Relaxed surfaces of Ta8SeS (P21/m)

Miller indices refer to the conventional cell with roughly a = 7.4 Å, b = 3.3 Å, c = 15.1 Å, beta = 95.5°. A slab's termination, or an adsorbate's site, needn't be the most stable one. Unless it was free, the lattice is the bulk crystal's, which may come from another functional.

A (001) slab (2 S, 2 Se and 16 Ta atoms), relaxed in r2SCAN:
20
Lattice="3.3528 0 0 0 7.3415 0 0 0 27.7809" pbc="T T F"
S 2.515 1.911 7.453
Ta 0.838 0.095 8.097
Se 2.515 5.255 8.579
Ta 0.838 3.143 9.005
Ta 2.515 1.071 9.999
Ta 0.838 6.159 10.575
Ta 2.515 3.984 11.248
Ta 0.838 1.84 12.129
Ta 2.515 6.959 12.827
Ta 0.838 4.757 13.467
Ta 2.515 2.584 14.313
Ta 0.838 0.382 14.954
Ta 2.515 5.502 15.652
Ta 0.838 3.357 16.533
Ta 2.515 1.182 17.206
Ta 0.838 6.271 17.782
Ta 2.515 4.198 18.776
Se 0.838 2.087 19.201
Ta 2.515 7.246 19.684
S 0.838 5.431 20.327

A (211) slab (10 S, 10 Se and 80 Ta atoms), relaxed in r2SCAN:
100
Lattice="9.9429 0 0 1.3459 15.1107 0 0 0 26.0961" pbc="T T F"
Se 9.913 6.44 7.394
S 4.644 7.891 7.481
Ta 5.307 5.345 7.717
Ta 2.66 6.238 7.946
Ta 0.883 3.975 8.04
Ta 7.961 4.708 7.998
Ta 7.053 7.461 8.009
Ta 3.594 3.243 8.116
Ta 6.353 2.419 8.183
Ta 9.096 1.837 8.328
Ta 4.76 0.293 8.438
Ta 1.955 0.974 8.38
S 8.003 9.831 8.422
Ta 8.897 14.555 8.549
Ta 7.121 12.339 8.611
Ta 4.516 13.196 8.631
Ta 1.633 13.833 8.561
Se 3.056 10.977 8.819
Ta 5.545 9.9 8.904
Ta 9.791 11.622 8.965
Ta 4.885 7.241 9.926
S 2.299 7.575 10.007
Ta 10.371 5.888 10.128
Ta 3.145 4.989 10.234
Se 7.71 6.319 10.186
Ta 5.877 4.267 10.28
Ta 8.609 3.564 10.42
Ta 1.421 2.74 10.489
Ta 4.173 1.975 10.566
Ta 9.711 0.473 10.689
Ta 6.938 1.238 10.658
Ta 7.728 10.935 10.815
Ta 6.626 14.015 10.842
Ta 3.875 14.798 10.787
Ta 2.188 12.492 10.942
Ta 9.372 13.296 10.939
Ta 4.964 11.737 10.98
S 5.838 9.143 11.259
Ta 3.299 9.465 11.254
Se 10.637 10.333 11.348
Se 5.226 5.792 12.346
Ta 2.558 6.759 12.388
S 10.003 7.005 12.429
Ta 3.622 3.724 12.734
Ta 0.887 4.47 12.656
Ta 8.127 5.278 12.679
Ta 6.369 3.042 12.823
Ta 1.952 1.416 12.937
Ta 9.112 2.229 12.875
Ta 4.736 0.678 13.002
Ta 8.814 14.975 13.094
Ta 4.438 13.424 13.221
Ta 1.655 14.238 13.16
Ta 7.181 12.612 13.273
Ta 5.423 10.375 13.417
Ta 2.72 11.183 13.44
Ta 9.928 11.929 13.362
S 3.547 8.649 13.668
Ta 1.049 8.894 13.708
Se 8.324 9.861 13.751
Se 2.913 5.32 14.748
Ta 10.251 6.188 14.842
S 7.712 6.511 14.837
Ta 8.586 3.916 15.116
Ta 4.178 2.357 15.157
Ta 1.419 3.161 15.154
Ta 9.675 0.855 15.309
Ta 6.924 1.638 15.254
Ta 5.822 4.718 15.281
Ta 2.493 0.07 15.407
Ta 6.612 14.416 15.438
Ta 9.377 13.678 15.53
Ta 2.186 12.914 15.607
Ta 4.941 12.089 15.676
Ta 7.672 11.386 15.816
Se 5.84 9.334 15.91
Ta 10.405 10.665 15.862
Ta 3.179 9.765 15.968
S 1.308 8.079 16.089
Ta 8.665 8.412 16.17
Ta 3.759 4.031 17.132
Ta 8.005 5.753 17.192
Se 0.551 4.676 17.277
Ta 4.653 1.098 17.547
Ta 1.974 1.82 17.536
Ta 9.034 2.457 17.465
Ta 6.429 3.315 17.485
Ta 7.444 0.25 17.658
S 5.547 5.823 17.674
Ta 1.652 14.68 17.717
Ta 4.454 13.816 17.768
Ta 7.197 13.234 17.913
Ta 9.956 12.41 17.98
Ta 6.497 8.192 18.087
Ta 0.947 9.416 18.15
Ta 5.589 10.945 18.098
Ta 2.724 11.678 18.056
Ta 8.243 10.308 18.379
S 8.906 7.762 18.615
Se 3.637 9.213 18.702

A (10-1) slab (4 S, 4 Se and 32 Ta atoms), relaxed in r2SCAN with the first 13 atoms held:
40
Lattice="3.3528 0 0 0 15.9562 0 0 0 26.9209" pbc="T T F"
Se 0.838 7.697 11.833
Ta 2.515 9.752 12.009
Ta 0.838 12.025 12.166
Ta 2.515 14.272 12.354
Ta 0.838 0.589 12.512
Se 2.515 2.644 12.687
Ta 2.515 7.176 14.233
Ta 0.838 9.495 14.287
S 0.838 5.258 14.484
Ta 2.515 11.8 14.473
Ta 0.838 14.123 14.7
Ta 2.515 0.464 14.813
Ta 0.838 2.777 14.97
Ta 2.515 10.13 7.526
S 0.838 8.069 7.614
Ta 0.838 12.377 7.573
Ta 2.515 14.599 7.744
Ta 0.838 0.889 7.94
Ta 2.515 3.12 7.89
Ta 0.838 5.572 8.249
Ta 2.515 7.54 9.45
Ta 0.838 9.876 9.704
Ta 2.515 12.173 9.843
Ta 0.838 3.114 9.994
S 2.515 5.106 10.015
Ta 0.838 14.476 10.023
Ta 2.515 0.8 10.185
Ta 2.515 4.766 16.348
Ta 0.838 7.104 16.509
Ta 2.515 9.374 16.582
S 2.515 2.277 16.825
Ta 0.838 11.638 16.801
Ta 2.515 13.934 16.99
Ta 0.838 0.383 17.132
Se 0.838 5.037 18.476
Ta 2.515 7.128 18.739
Ta 0.838 9.281 18.953
Ta 2.515 11.429 19.105
Ta 0.838 13.615 19.162
Se 2.515 15.713 19.216

A (213) slab (10 S, 10 Se and 80 Ta atoms), relaxed in r2SCAN:
100
Lattice="9.9429 0 0 -4.0748 16.9008 0 0 0 26.0859" pbc="T T F"
S 2.21 13.892 7.11
Se -3.023 15.25 7.13
Ta -0.399 14.16 7.667
Ta 4.257 15.253 7.842
Ta 1.544 16.132 8.008
Ta -1.119 16.786 8.232
Ta 0.171 0.61 8.256
Ta 7.477 1.232 8.497
Ta 4.703 2.051 8.694
Ta 1.887 2.713 8.851
Ta 9.063 3.538 9.006
Ta 6.286 4.133 9.084
Ta 3.529 4.892 9.259
S 0.191 12.283 9.339
Ta 0.818 5.658 9.384
Ta 5.239 6.991 9.381
Se -0.111 8.206 9.414
Ta 7.917 6.342 9.508
Se 5.055 13.207 9.583
Ta 2.195 13.87 9.679
S 4.553 9.463 9.818
Ta -2.264 12.456 9.777
Ta 2.57 7.773 9.975
Ta -0.494 14.732 10.144
Ta -3.24 15.302 10.055
Ta 7.012 9.02 10.178
Ta 3.935 16.107 10.329
Ta 5.249 0.054 10.606
Ta 2.465 0.755 10.776
Ta -0.288 1.507 10.874
Ta 6.897 2.282 11.087
Ta 4.123 3.01 11.273
Ta 1.372 3.738 11.37
Ta 8.552 4.583 11.53
Ta 5.573 11.066 11.508
S -1.893 10.772 11.649
Ta 5.814 5.307 11.663
Ta 3.08 5.944 11.83
Se 2.757 12.076 11.842
Ta 0.397 6.91 11.888
Ta 0.026 12.503 11.907
Se 7.619 7.278 12.048
Ta 4.908 8.152 11.966
Ta -2.638 13.33 12.219
Ta 4.555 14.025 12.172
S 2.375 8.429 12.374
Ta 1.784 14.78 12.394
Ta -0.963 15.601 12.676
Ta -3.75 16.34 12.754
Ta 7.482 0.192 12.922
Ta 4.722 1.018 13.164
Ta 1.936 1.771 13.332
Ta 9.093 2.51 13.41
Ta 6.345 3.331 13.692
S 5.754 9.682 13.712
Ta 3.575 4.086 13.914
Ta 0.824 4.781 13.867
Se 0.51 10.833 14.038
Ta 3.221 9.959 14.12
Ta 8.103 5.608 14.179
Se 5.373 6.035 14.244
Ta -2.211 11.201 14.198
Ta 5.05 12.167 14.256
S 0.079 7.339 14.437
Ta 2.315 12.804 14.423
Ta 2.556 7.045 14.578
Ta -0.423 13.528 14.556
Ta -3.186 14.373 14.716
Ta 4.007 15.101 14.813
Ta 1.232 15.829 14.999
Ta -1.526 16.604 15.212
Ta 9.739 0.455 15.31
Ta 6.955 1.157 15.48
Ta 4.194 2.004 15.757
Ta 8.623 3.379 15.942
Ta 1.117 9.091 15.908
Ta 1.427 2.809 16.031
Ta 5.559 10.338 16.111
Ta 0.45 5.655 16.309
S 3.576 8.648 16.268
Ta 5.934 4.241 16.407
Se 3.074 4.904 16.503
Ta 0.212 11.769 16.578
S 7.939 5.828 16.747
Se -1.703 9.905 16.672
Ta 2.89 11.12 16.705
Ta -2.632 12.453 16.702
Ta 4.6 13.219 16.827
Ta 1.843 13.978 17.002
Ta -0.933 14.573 17.08
Ta -3.701 15.398 17.235
Ta 3.427 16.06 17.392
Ta 0.653 16.879 17.589
Ta 2.09 0.6 17.83
Ta 9.248 1.326 17.854
Ta 6.585 1.979 18.078
Ta 3.872 2.858 18.244
Ta 8.528 3.951 18.419
Se 1.209 2.861 18.956
S 5.919 4.219 18.976

A (100) slab (4 S, 4 Se and 32 Ta atoms), relaxed in r2SCAN with the first 15 atoms held:
40
Lattice="3.3528 0 0 0 14.7954 0 0 0 28.8781" pbc="T T F"
Ta 0.838 13.754 11.72
Ta 2.515 4.078 12.058
Ta 2.515 11.662 12.623
Ta 0.838 1.985 13.01
S 2.515 6.608 13.01
Se 0.838 9.754 13.409
Ta 2.515 14.611 13.874
Ta 0.838 5.018 14.112
Ta 0.838 12.478 14.766
Ta 2.515 2.933 15.128
Ta 2.515 10.392 15.781
Ta 0.838 0.799 16.02
Se 2.515 5.656 16.485
S 0.838 8.803 16.883
Ta 2.515 13.426 16.883
Ta 0.838 11.902 7.677
Ta 2.515 2.203 7.953
Ta 2.515 9.904 8.451
Ta 0.838 0.22 8.658
Se 2.515 5.082 9.288
S 0.838 8.23 9.538
Ta 2.515 12.841 9.577
Ta 0.838 3.102 9.919
Ta 0.838 10.735 10.516
Ta 2.515 1.033 10.835
Ta 0.838 6.208 11.123
Ta 2.515 8.58 11.433
Ta 0.838 3.734 17.203
Ta 0.838 11.335 17.863
Ta 2.515 1.661 18.198
Ta 0.838 6.835 18.497
Ta 2.515 9.165 18.799
Ta 0.838 14.386 19.059
Ta 2.515 4.644 19.294
Ta 2.515 12.324 19.913
Ta 0.838 2.55 20.338
S 2.515 7.174 20.394
Se 0.838 10.376 20.588
Ta 2.515 0.427 21.019
Ta 0.838 5.396 21.197

A (212) slab (10 S, 10 Se and 80 Ta atoms), relaxed in r2SCAN:
100
Lattice="9.9429 0 0 3.607 15.8384 0 0 0 24.8229" pbc="T T F"
Se 4.66 13.187 6.917
S 10.018 11.769 7.087
Ta 7.485 12.014 7.578
Ta 9.293 14.129 7.633
Ta 11.997 13.267 7.668
Ta 3.841 15.583 7.693
Ta 7.501 0.385 7.847
Se 9.841 7.446 7.755
Ta 6.647 14.794 7.752
Ta 4.714 1.217 7.896
Ta 5.258 6.273 7.929
Ta 1.915 1.92 7.951
Ta 9.078 2.76 8.002
Ta 6.301 3.355 7.972
Ta 3.55 4.145 8.031
Ta 10.775 4.918 8.069
Ta 7.915 5.617 8.108
S 4.585 8.788 8.08
Ta 2.595 7.132 8.307
Ta 7.029 8.378 8.448
S 8.053 10.416 9.546
Ta 9.906 12.226 9.609
Ta 5.558 10.531 9.725
Se 3.027 11.51 9.824
Ta 4.462 13.731 9.774
Ta 7.196 13.04 9.91
Ta 11.636 14.543 9.962
Ta 2.486 0.247 10.125
Ta 9.679 1.051 10.143
Ta 8.869 15.358 10.073
Ta 6.917 1.817 10.229
Ta 4.136 2.543 10.284
Ta 1.383 3.314 10.325
Ta 8.573 4.158 10.356
Ta 5.83 4.868 10.356
Ta 3.093 5.545 10.387
Ta 10.333 6.483 10.388
Ta 4.896 7.749 10.387
Se 7.63 6.902 10.485
S 2.293 8.113 10.558
S 5.819 9.464 11.989
Ta 3.341 9.792 12.023
Ta 7.717 11.175 11.996
Se 10.491 10.778 12.066
Ta 5.022 12.038 12.091
Ta 12.229 12.779 12.113
Ta 9.455 13.508 12.177
Ta 6.695 14.32 12.289
Ta 3.927 15.123 12.301
Ta 7.481 0.044 12.369
Ta 4.723 0.86 12.454
Ta 1.941 1.62 12.522
Ta 9.116 2.423 12.534
Ta 6.356 3.235 12.646
Ta 3.582 3.964 12.71
Ta 10.789 4.705 12.732
Ta 8.094 5.568 12.826
Se 5.32 5.964 12.757
Ta 2.528 6.951 12.8
S 9.992 7.278 12.834
S 3.575 8.63 14.265
Se 8.181 9.841 14.338
Ta 10.915 8.994 14.436
Ta 5.478 10.26 14.435
Ta 2.775 11.197 14.436
Ta 9.981 11.875 14.467
Ta 7.238 12.585 14.467
Ta 4.485 13.429 14.498
Ta 11.675 14.2 14.539
Ta 8.894 14.926 14.594
Ta 9.718 0.657 14.698
Ta 6.942 1.385 14.75
Ta 6.132 15.692 14.68
Ta 4.175 2.2 14.861
Ta 8.615 3.702 14.913
Ta 1.406 3.011 15.049
Se 2.841 5.233 14.999
Ta 10.253 6.212 15.098
Ta 5.905 4.517 15.214
S 7.758 6.327 15.277
Ta 8.782 8.365 16.375
Ta 3.273 9.611 16.516
S 11.226 7.955 16.743
Ta 7.896 11.126 16.715
Ta 5.036 11.825 16.754
Ta 12.261 12.598 16.792
Ta 6.733 13.983 16.821
Ta 10.553 10.47 16.894
Ta 9.511 13.388 16.851
Ta 3.953 14.823 16.872
Ta 11.097 15.526 16.927
Ta 4.703 0.519 16.976
Ta 2.027 1.16 17.13
Ta 9.164 1.949 17.071
Se 5.97 9.297 17.068
Ta 6.518 2.614 17.19
Ta 3.814 3.476 17.155
Ta 8.326 4.729 17.245
S 5.793 4.974 17.736
Se 1.208 3.556 17.906

A (11-3) slab (8 S, 8 Se and 64 Ta atoms), relaxed in r2SCAN with the first 31 atoms held:
80
Lattice="8.0708 0 0 2.765 17.0857 0 0 0 25.2834" pbc="T T F"
Ta 8.034 1.384 10.692
Ta 5.315 2.343 10.827
Ta 2.627 3.316 10.97
Ta 7.997 4.171 11.176
S 6.57 10.078 11.233
Ta 5.322 5.145 11.326
Ta 2.692 6.129 11.493
Se 7.867 6.769 11.721
Ta 4.145 10.66 11.744
Ta 5.299 7.967 11.796
Se 9.647 11.858 11.819
Ta 6.751 12.498 12.047
Ta 4.121 13.482 12.215
S 2.873 8.549 12.307
Ta 9.517 14.456 12.364
Ta 6.816 15.311 12.57
Ta 4.128 16.284 12.713
Ta 6.715 0.157 12.848
Ta 4.001 1.044 13.028
Ta 1.284 2.039 13.144
Ta 6.642 2.925 13.324
Ta 3.922 3.884 13.459
Ta 1.234 4.857 13.602
Ta 6.604 5.712 13.807
S 5.177 11.619 13.864
Ta 3.929 6.686 13.957
Ta 1.299 7.67 14.124
Se 6.475 8.311 14.353
Ta 3.906 9.508 14.428
Ta 2.752 12.201 14.376
Se 8.254 13.399 14.451
Ta 6.901 13.341 7.683
Ta 4.217 14.352 7.726
Ta 9.458 15.116 7.951
Ta 6.781 16.041 7.987
Ta 4.092 16.959 8.137
Ta 6.707 0.81 8.305
Ta 4.034 1.734 8.418
S 7.626 8.612 8.377
Se 8.801 5.091 8.511
Ta 1.376 2.557 8.595
Ta 6.609 3.593 8.705
Ta 4.047 4.494 8.981
Se 3.177 10.397 9.118
Ta 7.788 11.004 9.227
Ta 6.691 6.484 9.291
Ta 5.457 9.177 9.288
Ta 5.382 12.042 9.544
S 4.267 6.965 9.625
Ta 2.766 12.978 9.628
Ta 8.15 13.795 9.979
Ta 5.475 14.775 10.116
Ta 2.774 15.72 10.243
Ta 8.141 16.606 10.418
Ta 2.672 0.487 10.544
Ta 5.352 14.013 14.62
S 9.515 10.129 14.652
Ta 2.72 15.005 14.841
Ta 8.072 15.94 15.144
Ta 5.393 16.861 15.133
Ta 8.063 0.754 15.232
Ta 5.369 1.663 15.508
Ta 2.676 2.599 15.669
Ta 7.982 3.581 15.78
Ta 5.274 4.405 15.987
Ta 2.563 5.393 16.02
Ta 7.973 6.283 16.258
Ta 5.293 7.113 16.336
Ta 8.145 9.091 16.435
S 3.766 13.149 16.548
Ta 2.575 8.01 16.57
Ta 2.486 10.853 16.746
Ta 9.422 13.608 16.862
Se 4.723 9.571 17.161
Ta 4.029 15.637 17.152
Ta 9.585 16.648 17.33
Ta 3.781 0.508 17.411
Ta 1.149 1.276 17.545
S 8.343 11.423 17.508
Se 7.51 15.14 17.892

A (111) slab (8 S, 8 Se and 64 Ta atoms), relaxed in r2SCAN:
80
Lattice="8.0708 0 0 0.2653 15.1682 0 0 0 27.0448" pbc="T T F"
S 0.44 7.663 7.637
Ta 2.728 12 8.049
Ta 1.629 15.119 8.234
Ta 0.12 2.89 8.312
Ta 7.096 5.7 8.394
Se 4.287 5.843 8.581
Se 6.468 10.832 8.658
Ta 0.292 12.69 8.681
Ta 6.801 0.499 8.764
Ta 1.075 9.781 8.787
Ta 5.514 3.4 8.878
Ta 5.61 13.301 9.317
Ta 4.066 1.118 9.502
Ta 2.712 3.886 9.516
Ta 1.412 6.9 9.76
Ta 4.096 10.825 9.891
Ta 2.94 13.782 10.135
Ta 1.345 1.568 10.347
Ta 0.107 4.508 10.467
S 7.038 7.007 10.525
S 2.632 8.911 10.627
Ta 1.571 11.418 10.872
Ta 0.258 14.347 10.927
Ta 5.395 5.19 11.026
Ta 6.718 2.158 11.056
Ta 6.973 11.895 11.409
Ta 0.302 8.879 11.536
Ta 5.63 14.908 11.63
Ta 4.017 2.772 11.769
Se 2.628 5.417 11.769
Se 5.818 9.692 12.231
Ta 4.299 12.431 12.242
Ta 2.689 0.321 12.472
Ta 1.338 3.236 12.63
Ta 8.082 6.218 12.672
Ta 2.887 9.975 12.976
Ta 1.615 13.023 13.119
Ta 8.042 0.849 13.259
Ta 6.71 3.815 13.329
S 5.622 6.314 13.335
S 1.322 8.137 13.709
Ta 0.233 10.636 13.716
Ta 6.972 13.603 13.786
Ta 5.329 1.428 13.926
Ta 4.056 4.476 14.069
Ta 6.932 8.233 14.373
Ta 5.606 11.215 14.414
Ta 4.255 14.13 14.573
Ta 2.645 2.021 14.803
Se 1.125 4.759 14.814
Se 4.315 9.035 15.275
Ta 2.927 11.679 15.276
Ta 1.579 14.712 15.415
Ta 6.641 5.573 15.509
Ta 8.041 2.557 15.636
Ta 1.548 9.261 16.019
Ta 0.225 12.293 15.989
Ta 6.686 0.104 16.118
Ta 5.373 3.033 16.172
S 4.312 5.54 16.418
S 7.976 7.444 16.52
Ta 6.836 9.943 16.578
Ta 5.598 12.884 16.698
Ta 4.003 0.669 16.91
Ta 2.847 3.626 17.154
Ta 5.532 7.552 17.285
Ta 4.231 10.565 17.529
Ta 2.877 13.333 17.543
Ta 1.333 1.15 17.728
Ta 1.429 11.051 18.167
Ta 5.868 4.671 18.258
Ta 8.214 13.952 18.281
Ta 6.652 1.762 18.364
Se 0.475 3.62 18.387
Se 2.657 8.608 18.464
Ta 7.918 8.752 18.651
Ta 6.823 11.561 18.732
Ta 5.579 14.5 18.811
Ta 4.215 2.451 18.996
S 6.503 6.788 19.408

A (21-1) slab (10 S, 10 Se and 80 Ta atoms), relaxed in r2SCAN:
100
Lattice="9.9429 0 0 -3.1763 14.8343 0 0 0 29.7766" pbc="T T F"
Se 5.607 4.172 7.484
Ta 8.16 4.343 8.238
Ta 0.818 3.665 8.428
Ta 3.665 2.83 8.697
Ta 6.442 2.182 9.007
Ta 9.125 1.623 9.286
S 7.655 6.55 9.491
Ta 1.88 0.873 9.589
Ta 0.173 6.012 9.834
Ta 4.649 0.288 9.919
Se 3.057 5.08 9.942
S 1.067 8.392 10.076
Ta 5.89 4.751 10.252
Ta 4.301 14.323 10.267
Ta -1.282 8.544 10.432
Ta -2.856 13.712 10.541
Ta 8.571 3.915 10.791
Ta -0.088 12.919 10.881
Ta 1.376 3.257 11.009
Ta 2.604 12.31 11.126
Ta 4.131 2.632 11.32
Ta 5.445 11.692 11.422
Ta 6.875 1.862 11.705
Ta -1.858 10.936 11.767
Ta 0.855 10.224 11.857
Ta 9.635 1.173 12.008
Ta 7.922 6.4 12.025
S 5.433 6.602 12.039
Ta 2.445 0.517 12.296
Se 3.918 9.734 12.384
Se 0.731 5.376 12.463
Ta 2.028 14.622 12.607
Ta 6.485 8.817 12.745
Ta 3.586 5.028 12.773
S -0.944 8.56 12.844
Ta 4.809 13.937 12.957
Ta 6.313 4.277 13.106
Ta -2.368 13.221 13.276
Ta 9.056 3.54 13.493
Ta 0.379 12.49 13.556
Ta 1.871 2.922 13.744
Ta 3.125 11.84 13.848
Ta 4.603 2.202 14.055
Ta 5.863 11.143 14.194
Ta 7.377 1.455 14.411
S 3.199 6.839 14.5
Ta -1.351 10.391 14.505
Ta 5.71 6.602 14.608
Ta 0.205 0.78 14.738
Se 8.356 5.675 14.883
Se 1.57 9.98 14.893
Ta 2.954 0.041 15.038
Ta 4.217 9.053 15.168
Ta 1.334 5.265 15.272
S 6.728 8.816 15.276
Ta 2.55 14.2 15.365
Ta 4.064 4.513 15.582
Ta 5.323 13.453 15.722
Ta 6.802 3.815 15.928
Ta -1.888 12.733 16.032
Ta -0.395 3.165 16.221
Ta 0.871 12.115 16.283
Ta 2.352 2.435 16.501
Ta 3.614 11.378 16.671
Ta 5.118 1.718 16.819
S 0.927 7.095 16.933
Ta 3.441 6.838 17.032
Ta 6.34 10.627 17.004
Ta 7.898 1.033 17.169
Se -0.748 10.279 17.313
Se 6.008 5.921 17.393
Ta 0.715 0.304 17.48
S 4.493 9.053 17.737
Ta 2.004 9.255 17.751
Ta 0.291 14.482 17.768
Ta -0.872 5.431 17.919
Ta 1.841 4.719 18.009
Ta 3.051 13.793 18.071
Ta 4.481 3.963 18.355
Ta 5.796 13.023 18.456
Ta 7.322 3.345 18.65
Ta -1.393 12.398 18.767
Ta 0.072 2.736 18.895
Ta 1.356 11.74 18.986
Ta 2.84 1.943 19.236
Ta 1.266 7.111 19.344
Ta 5.625 1.332 19.509
Ta 4.036 10.904 19.525
S -1.083 7.263 19.7
Se 6.869 10.575 19.835
Ta 8.453 0.533 19.858
Ta -0.19 9.644 19.942
Ta -1.897 14.782 20.187
S 2.271 9.106 20.286
Ta 0.801 14.032 20.491
Ta 3.484 13.473 20.769
Ta 6.262 12.825 21.08
Ta -0.835 11.99 21.349
Ta 1.766 11.313 21.538
Se 4.319 11.483 22.293

A (110) slab (8 S, 8 Se and 64 Ta atoms), relaxed in r2SCAN:
80
Lattice="8.0708 0 0 -1.1274 14.7523 0 0 0 27.0021" pbc="T T F"
S 7.242 6.556 7.534
Se 4.9 9.956 7.836
Ta 7.016 11.675 7.848
Ta 4.141 0.486 8.04
Ta 0.051 4.136 8.1
Ta 4.277 12.536 8.329
Ta 1.419 1.161 8.47
Ta 7.131 8.898 8.543
Ta 5.655 4.922 8.723
Ta 1.596 13.043 8.923
Ta 6.746 1.956 9.008
Se 2.929 5.064 8.996
Ta 2.779 10.265 9.39
Ta 6.966 13.776 9.514
Ta 4.028 2.62 9.656
Ta -0.029 6.19 9.91
Ta 0.197 10.877 10.028
S 1.153 8.454 10.193
Ta 4.245 14.454 10.235
Ta 1.334 3.283 10.274
Ta 5.616 11.404 10.469
S 5.628 6.542 10.627
Ta 2.671 0.403 10.78
Ta 6.72 3.963 10.98
Ta 6.856 8.559 11.209
Ta 2.907 12.145 11.285
Ta -0.034 1.055 11.4
Ta 4.024 4.837 11.521
Se 4.276 9.477 11.716
Ta 0.195 12.902 11.93
Ta 5.312 1.793 12.078
Se 1.265 5.195 12.141
Ta 1.479 9.851 12.375
Ta 5.586 13.575 12.558
Ta 2.635 2.568 12.695
Ta 6.719 6.058 12.864
Ta 6.898 10.685 13.041
Ta 2.873 14.255 13.213
Ta -0.052 3.19 13.354
S 4.257 6.353 13.532
S -0.099 8.186 13.47
Ta 4.21 11.349 13.648
Ta 1.284 0.285 13.789
Ta 5.331 3.854 13.962
Ta 5.509 8.482 14.138
Ta 1.522 11.971 14.308
Ta 6.643 0.964 14.445
Ta 2.679 4.688 14.627
Se 2.893 9.344 14.861
Ta 6.917 12.747 14.924
Ta 3.963 1.638 15.072
Se -0.119 5.062 15.287
Ta 0.134 9.702 15.481
Ta 4.192 13.485 15.602
Ta 1.251 2.395 15.717
Ta 5.372 5.98 15.793
Ta 5.509 10.576 16.022
Ta 1.486 14.137 16.222
S 6.601 7.998 16.375
Ta 6.613 3.135 16.533
Ta 2.823 11.256 16.729
Ta 7.983 0.085 16.767
S 3.005 6.086 16.809
Ta 3.961 3.662 16.975
Ta 4.186 8.35 17.093
Ta 0.129 11.919 17.346
Ta 5.262 0.764 17.488
Ta 1.378 4.274 17.612
Se 1.229 9.476 18.006
Ta 5.482 12.584 17.994
Ta 2.562 1.496 18.079
Ta 6.573 9.617 18.279
Ta 5.098 5.642 18.459
Ta 2.739 13.379 18.533
Ta -0.119 2.003 18.673
Ta 4.107 10.404 18.902
Ta 0.017 14.054 18.962
Ta 5.213 2.865 19.154
Se 7.328 4.584 19.166
S 4.987 7.983 19.469
